Relaxed structures from a DFT study of one O2 molecule on free-standing graphene with a six-atom hole (one ring) whose 6 rim atoms are replaced by N

They can include metastable forms, forms that only their symmetry keeps from distorting, and reference structures, such as a clean host or a free molecule. Many lattices were held, and may come from another functional. Learned potentials proposed many of the starting structures, and made any amorphous part.

A sheet (60 C, 6 N and 2 O atoms, net moment 2 μB), relaxed in r2SCAN+rVV10:
68
Lattice="14.7365 0 0 -7.3683 12.7622 0 0 0 14" pbc="T T F"
C 3.643 0.714 5.91
C 6.157 0.677 5.919
C 8.629 0.677 5.919
C 11.144 0.713 5.913
N 2.485 1.39 5.902
C 4.913 1.382 5.917
C 7.393 1.381 5.92
C 9.874 1.382 5.918
N 12.303 1.389 5.913
C 2.478 2.731 5.911
C 12.309 2.731 5.917
N 0.025 2.809 5.912
C 4.923 2.798 5.918
C 7.393 2.807 5.921
C 9.864 2.798 5.92
C -1.14 3.475 5.916
C 1.19 3.474 5.913
C 3.692 3.497 5.917
C 6.164 3.514 5.92
C 8.623 3.514 5.921
C 11.095 3.497 5.92
C -1.196 4.909 5.92
C 1.246 4.909 5.918
C 3.703 4.927 5.919
C 6.166 4.933 5.92
C 8.62 4.932 5.921
C 11.083 4.927 5.921
C -2.429 5.634 5.921
C 0.025 5.626 5.92
C 2.479 5.634 5.92
C 4.931 5.646 5.92
C 7.393 5.644 5.92
C 9.855 5.646 5.921
C -2.437 7.057 5.921
C 0.025 7.058 5.921
C 2.487 7.057 5.92
C 4.94 7.068 5.918
C 7.393 7.076 5.918
C 9.847 7.068 5.92
C -3.665 7.775 5.92
C -1.202 7.77 5.921
C 1.252 7.77 5.921
C 3.715 7.775 5.919
C 6.172 7.794 5.916
C 8.614 7.794 5.917
C -3.677 9.205 5.917
C -1.205 9.188 5.921
C 1.255 9.188 5.92
C 3.726 9.205 5.916
C 6.228 9.228 5.911
C 8.558 9.228 5.913
C -2.446 9.904 5.918
C 0.025 9.895 5.921
C 2.495 9.904 5.918
N 7.393 9.893 5.908
C -4.891 9.971 5.913
C 4.94 9.971 5.909
N -4.885 11.313 5.909
C -2.456 11.32 5.917
C 0.025 11.321 5.92
C 2.505 11.32 5.917
N 4.933 11.312 5.9
C -3.726 11.989 5.911
C -1.211 12.025 5.919
C 1.261 12.025 5.919
C 3.775 11.989 5.91
O 0.495 0.301 8.05
O 6.833 12.407 8.1

A sheet (60 C, 6 N and 2 O atoms), relaxed in r2SCAN+rVV10:
68
Lattice="14.7365 0 0 -7.3683 12.7622 0 0 0 14" pbc="T T F"
O 13.267 0.94 6.109
N 12.249 1.456 6.636
C 11.082 0.702 6.856
C 4.911 9.989 6.949
C 2.473 11.34 6.937
N 4.904 11.324 6.9
C 3.745 12.004 6.879
C 6.14 0.704 7.031
C 8.61 0.7 6.995
C 7.375 1.409 7.02
C 9.855 1.405 6.965
C 7.372 2.835 7.018
C 9.834 2.828 6.982
C 12.282 2.823 6.961
C -1.217 3.537 7.045
C 6.145 3.542 7.031
C 8.602 3.542 7.004
C 11.058 3.535 7.004
C 1.224 4.93 7.044
C -1.222 4.953 7.003
C 3.684 4.954 7.035
C 6.145 4.962 7.023
C 8.596 4.963 7.016
C 11.054 4.965 7.018
C -2.458 5.671 6.99
C 0.002 5.66 7.027
C 2.457 5.656 7.013
C 4.912 5.673 7.017
C 7.37 5.674 7.016
C 9.826 5.679 7.017
C -2.463 7.093 6.991
C 0 7.083 7.004
C 2.46 7.08 6.989
C 4.916 7.094 6.994
C 7.369 7.105 7.007
C 9.82 7.103 7.008
C -3.693 7.809 7.001
C -1.228 7.799 6.993
C 1.228 7.795 6.991
C 3.688 7.797 6.979
C 6.147 7.82 6.993
C 8.588 7.827 7.005
C -3.704 9.238 7.005
C -1.23 9.216 6.993
C 1.228 9.212 6.978
C 3.698 9.224 6.959
C 6.202 9.253 6.977
C 8.532 9.261 6.999
C -2.469 9.933 7.003
C -0.001 9.922 6.986
C 2.467 9.925 6.957
N 7.364 9.923 6.984
C -4.918 10.004 7.01
N -4.907 11.347 7.025
C -2.477 11.349 7.016
C -0.001 11.345 6.992
C -3.746 12.018 7.032
C 1.236 12.049 6.974
C -1.233 12.052 7.015
C 3.631 0.741 7.06
N 2.477 1.415 7.108
C 4.9 1.41 7.05
C 2.469 2.759 7.128
C 4.908 2.826 7.052
C 3.679 3.528 7.071
C 1.22 3.515 7.151
N -0.017 2.881 7.369
O -0.08 1.74 7.891

A sheet (60 C, 6 N and 2 O atoms, net moment 2 μB), relaxed in r2SCAN+rVV10:
68
Lattice="14.7365 0 0 -7.3683 12.7622 0 0 0 14" pbc="T T F"
C 3.639 0.721 5.927
C 6.153 0.685 5.934
C 8.626 0.684 5.933
C 11.14 0.721 5.931
N 2.481 1.398 5.92
C 4.909 1.389 5.932
C 7.39 1.389 5.934
C 9.87 1.389 5.933
N 12.299 1.397 5.935
C 2.474 2.739 5.928
C 12.305 2.739 5.936
N 0.021 2.817 5.933
C 4.92 2.806 5.933
C 7.39 2.815 5.935
C 9.86 2.805 5.935
C -1.144 3.482 5.936
C 1.186 3.482 5.931
C 3.688 3.505 5.932
C 6.16 3.522 5.934
C 8.619 3.522 5.935
C 11.091 3.504 5.936
C -1.2 4.916 5.936
C 1.242 4.916 5.934
C 3.7 4.935 5.933
C 6.162 4.94 5.933
C 8.617 4.94 5.935
C 11.079 4.935 5.936
C -2.433 5.642 5.936
C 0.021 5.634 5.935
C 2.475 5.642 5.933
C 4.927 5.653 5.932
C 7.389 5.652 5.933
C 9.852 5.653 5.935
C -2.441 7.064 5.935
C 0.021 7.066 5.935
C 2.483 7.064 5.933
C 4.936 7.076 5.93
C 7.389 7.084 5.93
C 9.843 7.076 5.933
C -3.669 7.783 5.933
C -1.206 7.777 5.935
C 1.248 7.777 5.934
C 3.711 7.783 5.93
C 6.168 7.801 5.927
C 8.61 7.801 5.93
C -3.681 9.213 5.931
C -1.209 9.196 5.934
C 1.251 9.196 5.933
C 3.722 9.213 5.928
C 6.224 9.235 5.92
C 8.554 9.235 5.925
C -2.449 9.912 5.933
C 0.021 9.903 5.934
C 2.491 9.912 5.93
N 7.389 9.9 5.917
C -4.895 9.979 5.928
C 4.936 9.978 5.919
N -4.889 11.321 5.927
C -2.46 11.328 5.932
C 0.021 11.329 5.934
C 2.501 11.328 5.93
N 4.929 11.319 5.912
C -3.73 11.997 5.928
C -1.215 12.033 5.933
C 1.257 12.033 5.933
C 3.771 11.996 5.924
O 0.472 0.289 8.057
O 6.911 12.256 8.088

A sheet (60 C, 6 N and 2 O atoms, net moment 2 μB), relaxed in r2SCAN+rVV10:
68
Lattice="14.7365 0 0 -7.3683 12.7622 0 0 0 14" pbc="T T F"
C 3.62 0.738 5.81
C 6.134 0.701 5.819
C 8.607 0.701 5.82
C 11.121 0.738 5.814
N 2.461 1.415 5.804
C 4.89 1.406 5.817
C 7.371 1.406 5.821
C 9.851 1.406 5.819
N 12.28 1.414 5.811
N 0.003 2.834 5.812
C 2.455 2.756 5.811
C 4.901 2.822 5.819
C 7.371 2.832 5.821
C 9.841 2.822 5.82
C 12.286 2.756 5.815
C -1.163 3.499 5.816
C 1.168 3.499 5.814
C 3.669 3.522 5.818
C 6.141 3.539 5.821
C 8.6 3.539 5.822
C 11.073 3.521 5.819
C -1.219 4.933 5.819
C 1.224 4.933 5.818
C 3.681 4.952 5.82
C 6.144 4.957 5.822
C 8.598 4.957 5.822
C 11.061 4.952 5.821
C -2.452 5.658 5.821
C 0.002 5.65 5.82
C 2.456 5.659 5.82
C 4.909 5.67 5.822
C 7.371 5.669 5.822
C 9.833 5.67 5.821
C -2.46 7.081 5.821
C 0.002 7.083 5.822
C 2.464 7.081 5.822
C 4.917 7.093 5.821
C 7.371 7.101 5.82
C 9.825 7.093 5.82
C -3.688 7.8 5.82
C -1.225 7.794 5.822
C 1.229 7.794 5.822
C 3.692 7.8 5.821
C 6.15 7.818 5.82
C 8.592 7.818 5.819
C -3.699 9.23 5.818
C -1.228 9.213 5.821
C 1.232 9.213 5.822
C 3.704 9.23 5.82
C 6.205 9.252 5.816
C 8.536 9.252 5.814
C -2.468 9.929 5.819
C 0.002 9.92 5.821
C 2.472 9.929 5.82
N 7.371 9.917 5.813
C -4.913 9.995 5.812
C 4.918 9.996 5.816
N -4.907 11.337 5.805
C -2.479 11.345 5.817
C 0.002 11.346 5.821
C 2.483 11.345 5.819
N 4.911 11.337 5.811
C -3.748 12.014 5.81
C -1.234 12.05 5.819
C 1.238 12.05 5.82
C 3.752 12.013 5.815
O 7.255 12.751 7.564
O 0.934 0.021 8.196

A sheet (60 C, 6 N and 2 O atoms, net moment 2 μB), relaxed in r2SCAN+rVV10:
68
Lattice="14.7365 0 0 -7.3683 12.7622 0 0 0 14" pbc="T T F"
O -0.074 0.671 5.907
O 7.317 12.211 5.966
C 3.585 0.742 8.073
C 6.099 0.705 8.072
C 8.572 0.705 8.073
C 11.087 0.742 8.077
N 2.426 1.418 8.076
C 4.855 1.41 8.073
C 7.336 1.409 8.072
C 9.817 1.41 8.075
N 12.246 1.417 8.081
N -0.032 2.839 8.093
C 2.42 2.76 8.078
C 4.865 2.826 8.073
C 7.336 2.835 8.072
C 9.806 2.826 8.075
C 12.252 2.759 8.082
C -1.198 3.503 8.085
C 1.133 3.503 8.083
C 3.634 3.525 8.075
C 6.106 3.542 8.073
C 8.565 3.542 8.073
C 11.038 3.525 8.077
C -1.254 4.937 8.078
C 1.189 4.937 8.077
C 3.646 4.955 8.075
C 6.109 4.961 8.073
C 8.563 4.96 8.074
C 11.026 4.955 8.076
C -2.487 5.662 8.076
C -0.033 5.654 8.077
C 2.421 5.662 8.075
C 4.873 5.674 8.074
C 7.336 5.672 8.074
C 9.798 5.673 8.074
C -2.495 7.085 8.074
C -0.033 7.087 8.074
C 2.429 7.085 8.074
C 4.882 7.096 8.074
C 7.336 7.104 8.076
C 9.79 7.096 8.075
C -3.723 7.803 8.075
C -1.26 7.798 8.074
C 1.194 7.798 8.074
C 3.657 7.804 8.075
C 6.114 7.821 8.076
C 8.557 7.822 8.076
C -3.735 9.234 8.075
C -1.262 9.216 8.073
C 1.197 9.217 8.073
C 3.669 9.234 8.075
C 6.171 9.255 8.082
C 8.501 9.255 8.081
C -2.503 9.933 8.073
C -0.033 9.923 8.072
C 2.438 9.933 8.074
N 7.336 9.92 8.09
C -4.949 9.999 8.078
C 4.884 9.999 8.079
N -4.942 11.341 8.076
C -2.513 11.349 8.072
C -0.033 11.349 8.072
C 2.448 11.349 8.074
N 4.877 11.341 8.079
C -3.783 12.017 8.073
C 3.718 12.017 8.076
C -1.269 12.054 8.072
C 1.204 12.054 8.073
